Relaxed surfaces of Zn4P2S (P43212)

Miller indices refer to the conventional cell with roughly a = 4.0 Å, c = 32.9 Å. A slab's termination, or an adsorbate's site, needn't be the most stable one. Unless it was free, the lattice is the bulk crystal's, which may come from another functional.

A (102) slab (24 P, 12 S and 48 Zn atoms), relaxed in r2SCAN+rVV10 with the first 36 atoms held:
84
Lattice="3.9763 0 0 0 33.8282 0 0 0 25.5401" pbc="T T F"
Zn 1.985 21.81 10.473
Zn 1.991 4.865 10.602
S 0.003 6.121 10.835
S 1.991 14.576 10.84
S 3.974 23.033 10.84
S 1.985 31.492 10.835
Zn 0.003 15.832 11.073
Zn 3.974 32.715 11.202
Zn 3.976 19.167 11.334
Zn 1.392 9.661 11.693
Zn 2.585 26.575 11.695
P 1.988 20.023 12.135
P 1.989 3.1 12.172
P 3.957 11.561 12.154
P 0.019 28.476 12.153
Zn 0.001 1.972 12.494
Zn 1.922 12.869 12.473
Zn 2.055 29.785 12.468
Zn 1.989 17.79 13.047
Zn 3.91 6.893 13.067
Zn 0.066 23.806 13.073
P 1.969 8.201 13.386
P 0.001 16.662 13.368
P 2.007 25.115 13.387
P 3.976 33.567 13.405
Zn 3.38 10.102 13.847
Zn 0.597 27.016 13.846
Zn 1.988 0.596 14.206
Zn 1.985 20.875 14.338
Zn 1.991 3.93 14.467
S 0.003 5.186 14.7
S 1.991 13.642 14.705
S 3.974 22.099 14.705
S 1.985 30.557 14.7
Zn 0.003 14.898 14.938
Zn 3.974 31.781 15.067
S 1.845 15.378 6.916
S 1.943 32.5 6.917
Zn 3.829 16.213 7.647
Zn 3.908 33.371 7.744
Zn 3.972 20.253 7.931
P 0.388 29.166 7.881
Zn 1.719 11.073 8.041
P 3.763 12.355 8.038
Zn 2.376 28.021 8.081
P 1.984 21.168 8.152
Zn 3.966 3.061 8.426
P 1.979 4.072 8.367
Zn 1.78 13.834 8.622
Zn 1.603 31.034 8.583
Zn 1.982 18.885 9.121
P 1.91 9.171 9.386
P 3.969 17.702 9.421
P 2.177 26.084 9.412
P 3.956 0.727 9.69
Zn 3.879 8.006 9.652
Zn 0.199 24.965 9.685
Zn 1.97 1.937 9.815
Zn 3.512 11.139 9.978
Zn 0.505 28.198 9.955
Zn 1.524 8.624 15.563
Zn 2.493 25.392 15.585
Zn 3.958 17.826 15.725
Zn 1.89 11.756 15.888
P 1.968 19.036 15.851
Zn 2.187 28.625 15.856
P 1.981 2.061 16.119
P 0.189 27.506 16.129
P 3.898 10.591 16.154
Zn 3.97 0.878 16.419
Zn 3.768 5.929 16.918
Zn 3.591 22.556 16.957
Zn 1.978 16.701 17.114
P 3.967 15.69 17.174
P 3.972 32.423 17.388
P 1.775 7.408 17.502
Zn 3.707 8.689 17.499
Zn 0.388 25.569 17.459
Zn 1.984 33.338 17.609
P 2.377 24.425 17.659
Zn 1.92 20.22 17.796
Zn 1.841 3.549 17.893
S 3.833 4.385 18.625
S 3.931 21.091 18.623

A (101) slab (24 P, 12 S and 48 Zn atoms), relaxed in r2SCAN+rVV10:
84
Lattice="3.9763 0 0 0 33.1197 0 0 0 26.855" pbc="T T F"
P 1.99 21.76 7.493
Zn 0.002 20.773 7.606
S 0.058 8.146 8.078
P 2.209 26.852 8.203
P 3.871 12.742 8.374
Zn 0.493 10.492 8.492
Zn 2.024 7.015 8.575
Zn 1.989 19.456 8.613
Zn 0.288 25.706 8.738
Zn 0.978 28.661 8.739
Zn 1.846 13.721 9.035
S 1.947 32.428 9.023
P 0 18.514 9.216
P 2.042 4.991 9.631
Zn 3.937 0.264 9.706
Zn 1.992 22.567 9.71
Zn 0.053 3.947 9.939
S 0.015 23.911 10.074
P 1.974 10.024 10.325
Zn 3.897 8.665 10.523
Zn 3.405 11.983 10.538
Zn 2.672 27.425 10.472
P 3.943 29.54 10.554
S 1.968 15.407 10.675
Zn 3.961 16.726 10.77
Zn 2.003 30.938 10.784
Zn 0.019 20.136 10.949
P 3.951 1.929 11.308
P 2.009 21.153 11.647
Zn 2.023 5.843 11.867
Zn 1.966 2.811 12.086
S 0.032 7.106 12.165
Zn 0.1 24.916 12.195
Zn 1.376 10.847 12.393
P 2.017 26.313 12.382
Zn 0.666 28.296 12.416
P 3.947 12.764 12.627
Zn 1.997 18.943 12.597
Zn 1.91 14.112 12.652
S 2 32.004 12.856
P 0.011 17.846 13.025
Zn 0.014 0.197 13.108
Zn 2.002 22.136 13.747
P 1.999 4.487 13.83
S 0.012 23.449 13.999
Zn 3.898 8.221 14.203
P 1.959 9.57 14.228
Zn 0.009 3.391 14.258
Zn 2.654 27.157 14.439
Zn 3.364 11.487 14.462
P 0.029 29.14 14.473
S 2.02 15.228 14.69
Zn 2.088 30.537 14.66
Zn 3.954 19.523 14.769
Zn 0.035 16.491 14.988
P 0.02 1.181 15.208
P 1.963 20.405 15.547
Zn 2.007 2.198 15.906
Zn 1.973 5.607 16.085
Zn 0.015 24.515 16.071
S 3.956 6.926 16.18
Zn 1.416 10.351 16.317
Zn 1.908 13.669 16.332
P 1.955 25.913 16.301
Zn 0.684 28.028 16.383
P 3.962 12.31 16.53
S 2.003 31.542 16.781
Zn 2.042 18.386 16.916
Zn 1.948 22.069 17.149
Zn 0.004 32.887 17.145
P 0.054 17.342 17.224
P 1.988 3.82 17.639
Zn 3.835 8.612 17.82
S 3.935 23.025 17.832
Zn 2.966 26.792 18.116
Zn 2.276 29.748 18.118
Zn 0.001 2.877 18.242
Zn 0.036 15.318 18.28
Zn 2.482 11.841 18.363
P 1.883 9.591 18.481
P 0.221 28.601 18.652
S 2.046 14.188 18.777
Zn 1.99 1.56 19.249
P 0.002 0.574 19.362

A (106) slab (32 P, 16 S and 64 Zn atoms), relaxed in r2SCAN+rVV10 with the first 50 atoms held:
112
Lattice="3.9763 0 0 0 40.6239 0 0 0 25.7542" pbc="T T F"
Zn 0.066 15.152 10.41
Zn 3.91 35.467 10.406
Zn 1.985 11.96 10.465
Zn 1.991 32.194 10.573
P 0.001 6.098 11.183
P 2.007 16.243 11.199
P 3.976 26.388 11.214
Zn 0.001 28.799 11.221
P 1.969 36.555 11.198
S 1.991 2.796 11.27
Zn 1.989 7.264 11.315
P 1.988 9.675 11.322
S 3.974 12.952 11.27
P 0.019 19.82 11.337
S 1.985 23.111 11.266
S 0.003 33.267 11.266
P 3.957 40.132 11.338
P 1.989 29.965 11.353
Zn 0.003 3.869 11.963
Zn 1.922 0.596 12.13
Zn 2.055 20.911 12.126
Zn 3.974 24.103 12.071
Zn 0.597 17.826 12.347
Zn 1.988 26.875 12.281
Zn 3.38 38.138 12.347
Zn 2.585 15.901 13.408
Zn 1.392 36.214 13.407
Zn 3.976 6.853 13.473
Zn 0.066 12.817 13.628
Zn 3.91 33.132 13.624
Zn 1.985 9.625 13.684
Zn 1.991 29.859 13.791
P 0.001 3.763 14.401
P 2.007 13.907 14.417
P 3.976 24.053 14.432
Zn 0.001 26.464 14.439
P 1.969 34.22 14.416
S 1.991 0.461 14.489
Zn 1.989 4.929 14.533
P 1.988 7.34 14.54
S 3.974 10.617 14.489
S 1.985 20.776 14.484
S 0.003 30.932 14.484
P 0.019 17.485 14.555
P 1.989 27.63 14.571
P 3.957 37.796 14.556
Zn 0.003 1.534 15.182
Zn 2.055 18.576 15.344
Zn 3.974 21.768 15.289
Zn 1.922 38.885 15.349
Zn 1.635 0.599 7.383
Zn 2.355 20.931 7.409
P 3.617 1.753 7.629
P 0.378 22.097 7.605
Zn 0.033 10.821 7.66
Zn 0.239 17.526 7.726
P 2.225 18.614 7.827
Zn 3.781 37.782 7.75
P 1.797 38.922 7.843
P 0.022 8.409 7.869
Zn 2.077 14.092 7.855
P 3.952 28.695 7.94
Zn 3.946 31.015 7.912
Zn 1.922 34.3 7.901
S 1.991 5.128 7.96
P 2.024 11.874 8.038
S 0.093 15.241 8.019
S 2.023 25.475 7.995
S 3.903 35.526 8.025
P 1.955 32.109 8.165
Zn 2.01 9.195 8.625
Zn 0.01 6.031 8.71
Zn 0.027 26.466 8.755
Zn 2.384 3.19 9.016
Zn 1.536 23.607 9.008
Zn 1.965 29.07 9.028
Zn 3.533 0.102 9.202
Zn 0.423 20.577 9.26
Zn 2.489 18.306 10.144
Zn 1.506 38.62 10.172
Zn 0.004 8.858 10.367
Zn 1.992 24.87 15.387
Zn 0.501 15.421 15.61
Zn 3.494 35.731 15.582
Zn 2.411 13.151 16.494
Zn 1.545 33.626 16.552
Zn 3.954 4.658 16.726
Zn 3.524 10.12 16.747
Zn 0.396 30.538 16.738
Zn 2.015 7.262 16.999
Zn 1.998 27.697 17.044
Zn 0.021 24.532 17.129
P 3.943 1.619 17.589
S 2.081 18.487 17.735
P 0.036 21.854 17.716
S 1.915 38.826 17.729
Zn 1.958 2.713 17.842
P 1.964 5.033 17.814
S 0.035 8.253 17.76
S 0.003 28.599 17.794
P 0.236 15.114 17.927
Zn 0.089 19.636 17.899
P 2.01 25.319 17.885
P 3.785 35.43 17.911
Zn 3.91 40.051 17.853
Zn 2.227 16.202 18.029
Zn 1.792 36.569 18.004
P 2.366 11.631 18.149
Zn 2.021 22.907 18.094
P 1.628 31.975 18.125
Zn 0.367 12.796 18.345
Zn 3.623 33.129 18.372

A (103) slab (24 P, 12 S and 48 Zn atoms), relaxed in r2SCAN+rVV10 with the first 35 atoms held:
84
Lattice="3.9763 0 0 0 34.9772 0 0 0 26.6496" pbc="T T F"
Zn 0.597 28.163 11.027
S 3.974 23.181 11.338
P 3.976 34.723 11.313
P 3.957 11.634 11.376
Zn 3.976 19.283 11.401
Zn 3.91 6.893 11.768
Zn 1.922 12.898 11.837
Zn 1.988 0.508 12.204
P 1.969 8.158 12.229
P 1.988 20.046 12.292
S 1.985 31.588 12.267
Zn 2.585 26.606 12.578
Zn 1.991 3.793 12.831
Zn 3.974 32.763 12.767
Zn 3.38 9.996 12.897
Zn 1.989 17.726 12.951
P 0.001 16.569 13.146
S 0.003 5.016 13.201
P 0.019 28.445 13.244
Zn 0.066 23.702 13.642
Zn 2.055 29.711 13.701
S 1.991 13.419 14.141
P 2.007 24.968 14.099
P 1.989 1.866 14.197
Zn 0.001 0.709 14.392
Zn 1.392 8.439 14.446
Zn 0.003 14.642 14.511
Zn 1.985 20.649 14.576
Zn 0.597 26.807 14.765
P 3.957 10.278 15.114
Zn 3.976 17.927 15.139
S 3.974 21.824 15.076
P 3.976 33.367 15.051
Zn 3.91 5.537 15.505
Zn 1.922 11.542 15.575
Zn 1.655 11.572 7.173
P 3.725 12.959 7.323
P 1.951 9.58 8.33
Zn 3.958 20.62 8.278
Zn 1.659 13.902 8.436
P 1.971 21.596 8.398
S 1.991 32.881 8.428
Zn 3.929 8.43 8.558
Zn 1.968 19.13 9.044
Zn 2.385 28.403 9.095
Zn 3.484 11.52 9.17
P 0.39 29.535 9.157
P 3.954 18.04 9.337
Zn 3.963 33.656 9.287
S 3.959 6.331 9.392
Zn 1.971 5.14 9.631
Zn 1.695 31.266 9.997
P 2.198 26.335 10.22
S 1.935 14.832 10.442
Zn 0.225 25.184 10.394
Zn 3.961 2.018 10.523
P 1.972 3.091 10.477
Zn 1.546 9.88 10.726
Zn 1.97 21.924 10.746
Zn 3.94 16.185 10.779
S 2.04 30.364 15.941
Zn 1.988 34.303 15.899
P 1.986 18.688 15.98
P 1.777 6.972 16.179
Zn 2.497 25.166 16.318
Zn 3.68 8.276 16.367
Zn 0.037 31.57 16.636
Zn 1.914 2.635 16.675
P 3.972 15.321 16.819
Zn 1.985 16.354 16.787
S 3.898 3.767 16.936
Zn 2.195 28.325 16.883
P 0.195 27.136 17.081
Zn 3.635 22.171 17.347
Zn 3.965 13.172 17.618
S 1.979 12.031 17.817
P 1.972 0.53 17.916
Zn 1.953 19.741 18.012
P 2.37 23.906 18.243
Zn 0.381 25.079 18.206
Zn 3.963 34.437 18.324
S 3.957 20.515 18.864
Zn 1.982 32.984 18.938
P 3.973 31.938 18.957

A (103) slab (24 P, 12 S and 48 Zn atoms), relaxed in r2SCAN+rVV10 with the first 35 atoms held:
84
Lattice="3.9763 0 0 0 34.9772 0 0 0 26.6496" pbc="T T F"
Zn 0.597 28.163 11.027
S 3.974 23.181 11.338
P 3.976 34.723 11.313
P 3.957 11.634 11.376
Zn 3.976 19.283 11.401
Zn 3.91 6.893 11.768
Zn 1.922 12.898 11.837
Zn 1.988 0.508 12.204
P 1.969 8.158 12.229
P 1.988 20.046 12.292
S 1.985 31.588 12.267
Zn 2.585 26.606 12.578
Zn 1.991 3.793 12.831
Zn 3.974 32.763 12.767
Zn 3.38 9.996 12.897
Zn 1.989 17.726 12.951
P 0.001 16.569 13.146
S 0.003 5.016 13.201
P 0.019 28.445 13.244
Zn 0.066 23.702 13.642
Zn 2.055 29.711 13.701
S 1.991 13.419 14.141
P 2.007 24.968 14.099
P 1.989 1.866 14.197
Zn 0.001 0.709 14.392
Zn 1.392 8.439 14.446
Zn 0.003 14.642 14.511
Zn 1.985 20.649 14.576
Zn 0.597 26.807 14.765
P 3.957 10.278 15.114
Zn 3.976 17.927 15.139
S 3.974 21.824 15.076
P 3.976 33.367 15.051
Zn 3.91 5.537 15.505
Zn 1.922 11.542 15.575
Zn 1.667 11.535 7.091
P 3.724 12.922 7.311
P 1.958 9.575 8.328
Zn 3.96 20.622 8.282
P 1.972 21.598 8.398
S 1.995 32.883 8.427
Zn 1.633 13.895 8.451
Zn 3.935 8.424 8.562
Zn 1.97 19.133 9.047
Zn 2.381 28.406 9.093
Zn 3.47 11.512 9.17
P 0.385 29.54 9.162
P 3.957 18.041 9.334
Zn 3.967 33.656 9.287
S 3.962 6.326 9.395
Zn 1.974 5.137 9.632
Zn 1.701 31.267 9.996
P 2.2 26.335 10.218
S 1.942 14.839 10.446
Zn 0.227 25.184 10.392
Zn 3.962 2.016 10.523
P 1.974 3.089 10.478
Zn 1.548 9.879 10.721
Zn 1.97 21.925 10.746
Zn 3.948 16.192 10.781
S 2.039 30.364 15.941
Zn 1.988 34.297 15.9
P 1.986 18.687 15.981
P 1.777 6.971 16.182
Zn 2.486 25.176 16.32
Zn 3.679 8.276 16.367
Zn 0.036 31.573 16.638
Zn 1.915 2.634 16.672
P 3.972 15.32 16.82
Zn 1.984 16.355 16.786
S 3.898 3.767 16.935
Zn 2.194 28.326 16.883
P 0.193 27.134 17.083
Zn 3.651 22.175 17.351
Zn 3.966 13.171 17.619
S 1.979 12.03 17.818
P 1.972 0.533 17.915
Zn 1.961 19.743 18.014
P 2.353 23.896 18.233
Zn 0.366 25.073 18.208
Zn 3.963 34.448 18.327
S 3.965 20.514 18.866
Zn 1.982 32.986 18.935
P 3.972 31.942 18.959

A (201) slab (48 P, 24 S and 96 Zn atoms), relaxed in r2SCAN+rVV10 with the first 79 atoms held:
168
Lattice="3.9763 0 0 0 65.8803 0 0 0 28.1618" pbc="T T F"
Zn 3.38 45.474 11.227
Zn 1.988 3.36 11.269
P 3.957 13.553 11.288
Zn 0.001 37.233 11.325
Zn 1.922 14.897 11.372
S 1.991 49.11 11.449
Zn 0.003 50.387 11.457
P 0.001 18.788 11.585
Zn 1.985 23.106 11.799
P 1.988 54.7 11.765
S 3.974 24.375 11.945
Zn 0.066 58.588 12.022
P 2.007 59.932 12.101
Zn 2.585 28.011 12.163
Zn 0.597 61.884 12.218
P 0.019 29.963 12.279
Zn 2.055 31.307 12.359
S 1.985 65.521 12.435
Zn 3.974 0.909 12.581
P 3.976 35.196 12.615
P 1.989 5.227 12.795
Zn 1.991 39.508 12.924
S 0.003 40.785 12.932
Zn 3.91 9.118 13.009
P 1.969 10.462 13.092
Zn 3.976 20.655 13.111
Zn 1.989 52.662 13.055
Zn 3.38 12.414 13.211
Zn 1.392 44.421 13.154
Zn 0.001 4.173 13.31
Zn 1.988 36.18 13.254
P 3.957 46.373 13.273
S 1.991 16.05 13.433
Zn 0.003 17.327 13.441
Zn 1.922 47.717 13.356
P 0.001 51.608 13.57
P 1.988 21.639 13.749
Zn 1.985 55.926 13.783
S 3.974 57.195 13.929
Zn 0.066 25.528 14.006
P 2.007 26.872 14.085
Zn 2.585 60.831 14.147
Zn 0.597 28.824 14.202
P 0.019 62.784 14.264
Zn 2.055 64.127 14.343
S 1.985 32.46 14.42
P 3.976 2.136 14.6
Zn 3.974 33.729 14.566
P 1.989 38.047 14.78
Zn 1.991 6.448 14.908
S 0.003 7.725 14.916
Zn 1.989 19.602 15.039
Zn 3.91 41.938 14.993
Zn 1.392 11.361 15.138
P 1.969 43.282 15.077
Zn 3.976 53.475 15.096
Zn 1.988 3.12 15.238
Zn 3.38 45.234 15.196
P 3.957 13.313 15.257
Zn 1.922 14.657 15.341
Zn 0.001 36.993 15.295
S 1.991 48.87 15.418
Zn 0.003 50.147 15.426
P 0.001 18.548 15.554
P 1.988 54.46 15.734
Zn 1.985 22.866 15.768
S 3.974 24.135 15.914
Zn 0.066 58.348 15.991
Zn 2.585 27.771 16.132
P 2.007 59.692 16.07
P 0.019 29.723 16.249
Zn 0.597 61.644 16.187
Zn 2.055 31.067 16.328
S 1.985 65.281 16.405
Zn 3.974 0.669 16.551
P 3.976 34.956 16.584
P 1.989 4.987 16.764
Zn 1.991 39.268 16.893
S 0.003 40.545 16.901
S 0.066 8.702 7.01
P 3.874 13.411 7.126
Zn 0.52 11.157 7.318
Zn 2.031 7.55 7.52
P 3.971 18.973 7.462
P 1.986 54.993 7.61
Zn 1.837 14.454 7.801
Zn 1.983 19.898 7.776
Zn 3.974 54.025 7.844
P 2.165 60.27 7.952
Zn 0.995 62.144 8.439
S 1.949 65.618 8.436
Zn 0.246 59.145 8.558
P 2.035 5.557 8.664
Zn 1.986 52.776 8.926
Zn 3.94 0.75 9.03
Zn 3.973 21.007 9.025
S 0.054 41.18 8.96
Zn 0.045 4.526 9.08
P 3.883 46.46 9.125
P 1.971 10.695 9.161
Zn 3.356 12.672 9.266
Zn 0.871 44.396 9.318
Zn 3.894 9.341 9.365
S 1.976 16.178 9.394
Zn 3.972 17.599 9.395
Zn 2.033 40.069 9.51
P 3.975 51.854 9.57
Zn 1.977 56.015 9.734
P 1.985 21.879 9.754
Zn 1.848 47.457 9.839
P 2.135 27.254 9.939
S 3.974 57.406 9.987
Zn 2.664 60.963 10.169
P 3.946 63.018 10.265
Zn 0.953 29.13 10.385
S 1.97 32.534 10.398
Zn 2.011 64.398 10.398
P 3.972 2.498 10.522
Zn 0.202 26.152 10.539
Zn 2.016 6.558 10.825
P 1.993 38.236 10.874
Zn 3.962 33.535 11.021
S 0.025 7.853 11.073
Zn 1.989 19.888 11.064
Zn 3.932 42.097 11.063
P 2.016 43.511 11.085
Zn 3.975 53.642 11.138
Zn 1.39 11.637 11.182
Zn 3.792 9.336 16.527
Zn 0.017 16.703 16.928
Zn 2.986 12.296 17.043
Zn 1.318 44.093 17.11
Zn 3.95 20.41 17.209
Zn 1.988 36.001 17.223
Zn 2.013 52.414 17.155
P 1.854 10.344 17.256
P 0.033 46.124 17.267
Zn 1.954 47.53 17.285
Zn 1.972 56.126 17.317
Zn 0 4.038 17.387
S 2.01 15.627 17.437
P 0.026 51.404 17.5
P 1.961 21.378 17.683
Zn 2.186 63.502 17.811
Zn 0.039 25.248 17.919
S 3.955 57.135 17.953
Zn 2.966 60.501 17.968
P 1.958 26.645 18.076
Zn 0.677 28.68 18.176
S 1.99 32.215 18.387
P 0.143 62.398 18.404
Zn 1.989 2.766 18.479
Zn 3.783 42.16 18.526
Zn 3.971 33.598 18.616
P 0 1.8 18.655
P 1.988 37.806 18.776
Zn 0.051 49.562 18.858
Zn 2.835 45.209 18.994
Zn 1.936 23.05 19.245
P 1.847 43.169 19.234
Zn 0 36.869 19.409
S 2.047 48.463 19.389
Zn 2.192 30.425 19.806
S 3.915 24.088 19.906
Zn 3.151 27.319 19.906
P 0.148 29.326 20.389
Zn 1.988 35.628 20.517
P 0 34.666 20.727
